Relaxed surfaces of SnTh5O12 (Pca21)

Miller indices refer to the conventional cell with roughly a = 5.6 Å, b = 32.7 Å, c = 5.6 Å. A slab's termination, or an adsorbate's site, needn't be the most stable one. Unless it was free, the lattice is the bulk crystal's, which may come from another functional.

A (120) slab (96 O, 8 Sn and 40 Th atoms), relaxed in r2SCAN:
144
Lattice="5.5731 0 0 0 34.6949 0 0 0 27.2189" pbc="T T F"
O 2.12 26.132 8.016
O 5.062 0.2 8.183
O 2.068 8.514 8.233
O 5.525 17.27 8.172
Th 3.466 27.649 8.808
O 2.319 32.208 8.776
O 5.128 23.468 8.901
Th 4.176 18.785 8.963
O 0.471 2.92 9.087
Th 3.497 9.947 9.097
O 2.519 14.608 9.06
Sn 4.439 1.756 9.21
O 4.946 5.911 9.333
Th 1.051 33.814 9.431
O 2.184 29.267 9.487
O 5.456 20.421 9.631
Th 1.002 24.96 9.572
O 4.834 29.343 9.604
Th 1.023 7.287 9.737
Th 1.07 16.097 9.728
O 2.209 11.562 9.781
O 2.799 20.471 9.75
O 2.672 0.846 9.883
O 4.863 11.629 9.885
O 3.342 3.308 10.159
O 5.07 26.637 10.172
O 2.575 17.768 10.327
Th 3.525 31.134 10.298
O 5.097 8.921 10.438
Th 4.109 22.26 10.456
Th 3.538 13.405 10.62
O 2.334 26.784 10.611
O 5.464 0.983 10.836
Sn 1.483 2.446 10.769
O 5.307 17.926 10.764
Sn 4.306 4.939 10.941
O 2.349 9.04 10.864
O 5.123 32.841 10.909
O 2.6 6.207 11.121
O 2.524 23.986 11.077
O 5.122 15.123 11.237
Th 0.808 28.586 11.204
Th 1.259 19.72 11.361
O 2.308 33.058 11.374
Th 0.816 10.851 11.483
O 5.331 24.145 11.531
O 0.537 4.038 11.635
O 2.313 15.277 11.689
O 5.402 6.489 11.949
O 2.228 30.311 12.056
Th 3.747 0.062 12.193
O 5.413 21.424 12.217
Th 3.82 25.831 12.22
O 5.026 30.338 12.208
O 2.225 12.555 12.369
Th 3.822 16.966 12.382
O 2.615 21.468 12.357
O 2.027 1.568 12.515
O 5.024 12.59 12.512
Th 3.77 8.11 12.586
O 3.351 4.487 12.813
Sn 1.459 5.486 12.814
O 5.123 27.605 12.936
Th 0.877 32.071 12.975
O 2.515 18.738 13.091
Th 1.179 23.206 13.147
O 5.129 9.859 13.209
O 2.343 27.707 13.188
Th 0.887 14.333 13.301
O 5.292 18.825 13.348
O 2.357 9.964 13.478
O 4.76 1.857 13.554
O 1.973 7.235 13.665
O 5.143 33.823 13.741
O 2.505 24.962 13.871
Th 3.673 29.453 13.918
O 5.13 16.08 14.031
O 2.342 33.927 14.009
Th 3.966 20.581 14.072
O 5.302 25.048 14.128
Th 3.664 11.715 14.244
O 2.336 16.182 14.283
Sn 4.246 3.606 14.405
O 0.565 4.605 14.406
Th 0.983 0.982 14.633
O 4.813 7.524 14.704
O 2.237 31.197 14.707
Th 1.036 26.821 14.837
O 5.401 22.319 14.862
O 5.012 31.232 14.85
Th 0.96 9.03 15.026
O 2.239 13.449 15.011
Th 1.033 17.956 14.999
O 2.627 22.362 15.002
O 5.014 13.476 15.163
O 2.615 2.603 15.27
O 5.099 28.51 15.53
O 3.323 5.054 15.584
O 2.544 19.642 15.688
Th 3.602 32.936 15.736
O 5.095 10.729 15.845
Th 4.045 24.066 15.858
Th 3.595 15.201 16.015
O 2.335 28.664 15.982
O 5.387 2.885 16.098
O 5.311 19.801 16.142
Sn 1.519 4.153 16.278
O 2.336 10.945 16.31
O 5.135 0.052 16.355
O 2.677 8.109 16.382
Sn 4.269 6.646 16.45
O 2.521 25.861 16.455
O 5.121 17.002 16.608
Th 0.752 30.382 16.598
O 2.311 0.171 16.781
Th 1.322 21.527 16.763
Th 0.738 12.653 16.921
O 5.362 26.018 16.892
O 2.283 17.15 17.047
O 0.555 5.784 17.06
O 5.459 8.246 17.336
O 2.076 32.158 17.333
O 4.995 32.225 17.438
Th 3.809 1.805 17.482
O 0.012 23.316 17.469
Th 3.857 27.689 17.491
O 2.047 14.444 17.615
Th 3.788 18.827 17.647
O 2.67 23.366 17.588
O 4.971 14.519 17.732
Th 3.838 9.972 17.788
O 2.159 3.181 17.886
Sn 1.652 7.336 18.009
O 3.258 6.172 18.131
Th 0.71 33.84 18.122
O 5.305 29.179 18.159
O 2.342 20.319 18.318
Th 1.39 25.002 18.256
O 5.105 11.579 18.443
Th 0.68 16.138 18.411
O 4.854 0.578 18.986
O 2.275 8.892 19.035
O 2.739 26.517 19.047
O 4.907 17.655 19.202

A (010) slab (48 O, 4 Sn and 20 Th atoms), relaxed in r2SCAN:
72
Lattice="5.5731 0 0 0 5.6164 0 0 0 48.1109" pbc="T T F"
O 0.46 3.709 7.789
O 3.247 4.716 7.789
Sn 4.35 3.451 8.845
Sn 1.563 4.973 8.845
O 1.988 0.899 10.064
O 4.775 1.91 10.064
O 2.68 3.814 10.181
O 5.467 4.61 10.181
Th 3.768 0.079 11.446
Th 0.981 2.729 11.446
O 2.405 1.45 12.828
O 5.192 1.359 12.828
O 5.155 4.162 12.859
O 2.368 4.263 12.859
Th 3.775 2.834 14.245
Th 0.989 5.591 14.245
O 2.374 1.394 15.64
O 5.161 1.414 15.64
O 2.386 4.202 15.653
O 5.172 4.223 15.653
Th 3.773 0.006 17.048
Th 0.987 2.802 17.048
O 2.38 1.406 18.448
O 5.166 1.403 18.448
O 2.379 4.214 18.451
O 5.165 4.211 18.451
Th 3.772 2.81 19.851
Th 0.986 5.614 19.851
O 2.379 1.404 21.252
O 5.166 1.404 21.252
O 2.379 4.212 21.253
O 5.166 4.213 21.253
Th 3.772 0.001 22.654
Th 0.985 2.808 22.654
O 2.379 1.404 24.055
O 5.166 1.404 24.055
O 2.379 4.212 24.056
O 5.166 4.212 24.056
Th 3.772 2.809 25.457
Th 0.985 5.616 25.457
O 2.379 1.404 26.858
O 5.166 1.405 26.858
O 2.379 4.212 26.859
O 5.166 4.213 26.859
Th 3.772 0.002 28.26
Th 0.986 2.806 28.26
O 2.379 1.406 29.66
O 5.165 1.402 29.66
O 2.38 4.214 29.663
O 5.166 4.211 29.663
Th 3.773 2.814 31.063
Th 0.987 5.61 31.063
O 2.386 1.394 32.457
O 5.172 1.414 32.457
O 2.374 4.203 32.471
O 5.161 4.222 32.471
Th 3.775 0.026 33.866
Th 0.989 2.782 33.866
O 5.155 1.353 35.251
O 2.368 1.455 35.251
O 5.192 4.167 35.283
O 2.405 4.258 35.283
Th 3.768 2.887 36.665
Th 0.981 5.537 36.665
O 2.68 1.006 37.93
O 5.467 1.802 37.93
O 1.988 3.707 38.047
O 4.775 4.718 38.047
Sn 4.35 0.643 39.266
Sn 1.563 2.165 39.266
O 0.46 0.901 40.322
O 3.247 1.907 40.322

A (100) slab (96 O, 8 Sn and 40 Th atoms), relaxed in r2SCAN with the first 63 atoms held:
144
Lattice="5.5731 0 0 0 32.8262 0 0 0 29.6085" pbc="T T F"
Sn 4.181 1.186 12.425
O 0.474 0.168 12.692
O 1.923 30.248 12.87
O 2.56 2.374 13.019
O 5.18 5.183 13.332
O 5.207 27.606 13.321
O 2.394 5.183 13.416
O 2.412 8.001 13.364
O 5.199 8.001 13.384
O 2.406 10.806 13.376
O 5.193 10.806 13.372
O 2.407 13.61 13.374
O 5.193 13.61 13.374
O 2.407 16.413 13.374
O 5.193 16.413 13.374
O 2.407 19.216 13.374
O 5.193 19.216 13.374
O 2.407 22.018 13.376
O 5.194 22.018 13.372
O 2.402 24.82 13.364
O 5.188 24.82 13.384
O 2.421 27.606 13.426
O 5.346 2.374 13.729
O 4.709 30.248 13.877
O 3.261 0.168 14.056
Sn 1.394 1.186 14.323
Th 0.984 29.017 14.702
Th 1.013 6.602 14.759
Th 3.8 9.405 14.784
Th 1.013 12.208 14.777
Th 3.8 15.012 14.779
Th 1.013 17.815 14.777
Th 3.8 20.618 14.78
Th 1.013 23.421 14.772
Th 3.8 26.224 14.797
Th 3.77 3.809 14.854
Sn 4.181 31.64 15.233
O 0.474 32.659 15.5
O 1.923 2.578 15.679
O 2.56 30.452 15.827
O 5.207 5.221 16.13
O 5.18 27.643 16.14
O 2.421 5.221 16.235
O 2.402 8.006 16.172
O 5.188 8.006 16.192
O 2.407 10.808 16.184
O 5.194 10.808 16.181
O 2.407 13.61 16.182
O 5.193 13.61 16.183
O 2.407 16.413 16.182
O 5.193 16.413 16.182
O 2.407 19.216 16.182
O 5.193 19.216 16.183
O 2.406 22.021 16.184
O 5.193 22.021 16.181
O 2.412 24.825 16.172
O 5.199 24.825 16.192
O 2.394 27.643 16.224
O 5.346 30.452 16.537
O 4.709 2.578 16.686
O 3.261 32.659 16.864
Sn 1.394 31.64 17.131
Th 0.984 3.809 17.511
O 2.078 27.353 8.075
O 4.956 30.247 8.313
Th 1.026 28.946 9.144
Th 3.506 26.213 9.354
Sn 4.392 31.493 9.752
O 0.45 32.597 9.924
O 2.634 30.436 10.132
O 5.099 27.604 10.285
O 2.223 24.923 10.555
O 4.845 24.88 10.631
O 2.339 27.656 10.702
O 2.054 22.012 10.822
O 2.005 5.736 10.94
O 4.634 19.557 10.915
O 4.661 8.607 10.98
O 1.774 11.459 11.003
O 4.51 14.248 11.013
O 1.731 16.966 10.991
O 5.44 30.272 11.047
O 4.896 2.706 11.233
O 3.287 32.683 11.156
Sn 1.418 31.676 11.472
Th 3.665 12.373 11.949
Th 0.878 15.15 11.945
Th 3.672 17.897 11.935
Th 3.499 23.396 11.876
Th 0.85 26.117 11.932
Th 1.027 3.927 11.953
Th 3.73 6.747 11.976
Th 0.897 9.573 11.952
Th 0.866 20.611 11.957
Th 3.732 29.015 12.125
Th 0.949 20.612 17.549
Th 3.818 6.624 17.602
Th 1.023 9.421 17.577
Th 3.799 12.219 17.585
Th 0.999 15.013 17.582
Th 3.765 17.809 17.585
Th 3.622 23.485 17.608
Th 3.776 28.993 17.611
Th 0.765 26.204 17.668
Sn 4.242 1.153 18.075
O 0.554 0.215 18.384
O 2.093 30.225 18.375
O 2.726 2.596 18.519
O 5.288 5.223 18.849
O 2.46 8.046 18.834
O 5.218 10.818 18.836
O 2.404 13.604 18.836
O 5.158 16.386 18.836
O 2.32 19.166 18.837
O 5.03 21.949 18.843
O 4.997 27.603 18.756
O 2.005 24.674 18.923
O 4.958 24.688 18.999
O 5.236 8.042 19.186
O 2.418 10.838 19.185
O 5.174 13.62 19.18
O 2.355 16.404 19.178
O 5.085 19.192 19.184
O 2.185 21.952 19.206
O 2.539 5.303 19.292
O 5.51 2.442 19.446
O 3.307 0.263 19.652
Sn 1.7 1.394 19.832
Th 0.585 23.358 20.215
Th 1.101 6.726 20.424
Th 3.821 9.494 20.413
Th 0.986 12.267 20.415
Th 3.728 15.043 20.416
Th 0.885 17.815 20.407
Th 3.576 20.577 20.408
Th 4.01 3.967 20.466
O 2.311 2.671 21.236
O 4.712 22.206 21.436
O 5.119 5.528 21.518
O 2.274 8.292 21.476
O 4.99 11.074 21.464
O 2.144 13.861 21.46
O 4.876 16.637 21.459
O 2.037 19.388 21.478

A (110) slab (96 O, 8 Sn and 40 Th atoms), relaxed in r2SCAN with the first 70 atoms held:
144
Lattice="5.5731 0 0 0 33.3032 0 0 0 29.4731" pbc="T T F"
Th 1.013 27.74 12.126
Th 3.8 10.693 12.219
O 5.346 3.584 12.364
O 2.407 17.836 12.415
O 5.193 17.836 12.415
O 1.923 31.861 12.353
Th 3.8 24.981 12.623
Th 1.013 7.925 12.667
O 2.407 15.073 12.887
O 5.193 15.073 12.888
O 3.261 1.464 13.059
Th 1.013 22.217 13.088
Sn 1.394 2.513 13.15
Th 3.77 5.188 13.231
O 5.207 29.332 13.244
O 2.421 29.35 13.347
O 4.709 32.031 13.346
O 2.407 12.311 13.362
O 5.194 12.311 13.359
Th 3.8 19.454 13.563
O 2.402 9.548 13.823
O 5.188 9.551 13.842
O 2.402 26.594 13.756
O 5.188 26.597 13.775
Th 1.013 16.691 14.035
O 2.407 23.834 14.239
O 5.194 23.834 14.236
O 1.923 4.114 14.252
O 5.207 6.795 14.251
Sn 4.181 0.328 14.447
O 2.421 6.812 14.354
Th 0.984 30.957 14.367
O 0.474 1.377 14.539
Th 3.8 13.928 14.51
O 2.407 21.072 14.71
O 5.193 21.072 14.711
Th 3.8 28.219 14.931
Th 1.013 11.164 14.975
O 4.709 4.283 15.245
O 2.407 18.309 15.183
O 5.193 18.309 15.183
O 2.56 32.561 15.233
Th 1.013 25.452 15.379
Th 3.8 8.405 15.472
O 2.407 15.546 15.655
O 5.193 15.546 15.656
Th 0.984 5.636 15.85
O 3.261 1.607 15.883
Th 3.8 22.691 15.859
O 5.346 32.681 15.933
O 5.18 29.845 16.015
O 2.406 12.782 16.13
O 5.193 12.782 16.127
O 2.394 29.859 16.099
Sn 1.394 0.649 16.319
Th 1.013 19.927 16.33
O 2.412 27.073 16.523
O 5.199 27.076 16.542
O 2.412 10.016 16.592
O 5.199 10.019 16.611
Sn 4.181 3.14 16.815
Th 3.8 17.165 16.804
O 5.18 7.233 17.035
O 2.406 24.31 17.007
O 5.193 24.31 17.004
O 2.394 7.247 17.118
O 2.56 4.411 17.201
O 0.474 2.181 17.251
Th 1.013 14.401 17.275
Th 3.77 31.456 17.284
O 5.177 31.049 7.871
O 2.502 28.257 8.05
O 5.382 25.676 8.537
Th 1.279 29.85 8.859
O 2.694 23.076 9.015
O 0.524 0.4 9.08
O 2.137 6.201 9.069
Sn 4.525 32.498 9.053
Th 3.95 27.148 9.354
O 0.025 20.451 9.503
O 2.744 31.56 9.61
O 4.959 3.4 9.757
Th 1.118 24.432 9.826
O 2.932 17.861 9.928
Th 3.608 7.508 10.118
O 5.353 28.742 10.241
O 3.379 0.624 10.258
Th 1.047 4.715 10.305
Th 3.889 21.704 10.295
O 0.166 15.252 10.421
O 5.528 31.552 10.56
Th 1.113 18.971 10.747
O 2.511 28.91 10.679
Sn 1.493 33.029 10.735
O 2.46 26.061 10.805
O 2.788 12.37 10.868
O 2.386 8.986 11.117
O 5.026 9.002 11.145
Sn 4.278 2.188 11.212
Th 3.912 16.308 11.225
O 5.237 26.11 11.164
O 5.166 6.233 11.317
O 5.225 23.301 11.282
O 2.576 3.444 11.573
O 2.425 23.357 11.632
O 2.42 6.289 11.685
Th 1.113 13.569 11.724
O 0.526 1.213 11.751
O 2.411 20.556 11.758
Th 3.779 30.532 11.797
O 5.178 20.604 12.097
O 2.417 21.539 17.331
O 5.178 21.587 17.676
Th 0.932 28.622 17.673
Th 3.649 11.592 17.772
O 5.174 18.789 17.799
O 2.027 32.674 17.779
O 5.395 4.519 18.003
O 2.367 18.832 18.14
Th 3.694 25.853 18.185
Th 0.789 8.93 18.29
O 2.364 16.034 18.276
O 3.227 2.323 18.518
O 4.79 29.877 18.541
Sn 1.581 3.441 18.632
O 5.123 16.082 18.63
Th 3.823 6.148 18.713
O 5.064 13.297 18.747
Th 0.908 23.163 18.667
O 1.914 27.022 18.993
O 2.221 13.361 19.116
Th 3.694 20.418 19.126
O 2.024 10.627 19.274
O 4.978 10.62 19.35
O 4.695 24.328 19.494
O 5.055 7.667 19.615
Th 0.881 17.681 19.595
O 2.208 4.94 19.79
O 1.983 21.667 19.921
Th 3.598 14.946 20.07
Th 0.599 12.147 20.336
O 4.816 18.968 20.41
O 2.034 16.276 20.904
O 4.733 13.486 21.345
